Ba2HfZrAu4Ga4 (Imm2)

Ba2HfZrAu4Ga4 was modelled from BaHfAu2Ga2 (P-6m2; itself a constructed crystal) by replacing 50% of the Hf by Zr in an ordered pattern.

How was it computed?
The geometry is from r2SCAN (500 eV cutoff) under symmetry constraints. Values from the hybrid HSE06, PBEsol and the machine-learned potential SevenNet-l3i5 follow a separate relaxation.

Computing times, on virtual CPUs of a shared AMD EPYC server
Method | k-points | One run
r2SCAN | 8×8×8 | 4.2 min on 2 CPUs
PBEsol | 8×8×8 | 2.7 min on 2 CPUs
r2SCAN+SOC | 8×8×8 | 3.3 min on 8 CPUs
HSE06 | 8×8×8 | 2.8 min on 16 CPUs
SevenNet-l3i5 | n/a | under 1 s on 1 CPU
One run is the wall time to compute the 12-atom cell from scratch, at fixed geometry with those k-points, plus any analysis of its bands, orbitals and charges, which differs between methods.

HSE06 tends to make a metal's bands too wide and its moments too large, so a GGA is often nearer to measurement. The density of states is a broadened average over interpolated bands, and can be 20% or more from the value at the Fermi level itself.

Where are the atoms?
The crystal is orthorhombic (Imm2). Its primitive cell in extended XYZ format, in Å:
12
Lattice="-4.4821 0 0 0 7.7852 0 -2.2411 -3.8926 -7.8867" pbc="T T T"
Ga -4.482 -2.595 -5.336
Ga -2.241 1.292 -5.332
Ga -4.482 5.19 -2.551
Ga -2.241 1.292 -2.554
Ba -4.482 -0.001 -0.002
Ba -4.482 -0.001 -7.884
Zr -2.241 3.899 -3.943
Hf -4.482 0.002 -3.943
Au -2.241 -1.285 -5.444
Au -4.482 2.585 -5.454
Au -2.241 6.5 -2.443
Au -4.482 2.585 -2.432

What does the calculation predict?
Property | r2SCAN | HSE06 | PBEsol | SevenNet-l3i5
Formation energy (eV/atom) | −0.702 | −0.670 | −0.653 | −0.598
Volume per atom (Å³) | 22.93 | 23.08 | 22.34 | 23.84
Bulk modulus (GPa) | n/a | n/a | 81 | 61
Density of states within 0.4 eV of E_F (states/eV per atom) | 0.39 | 0.34 | 0.45 | n/a
Shear modulus (GPa) | n/a | n/a | 39 | 18
Debye temperature from elasticity (K) | n/a | n/a | 233 | 162

It has no band gap in r2SCAN. It has none in HSE06 either.

What is known of its stability?
At 0 K, r2SCAN finds no imaginary vibration at the zone centre.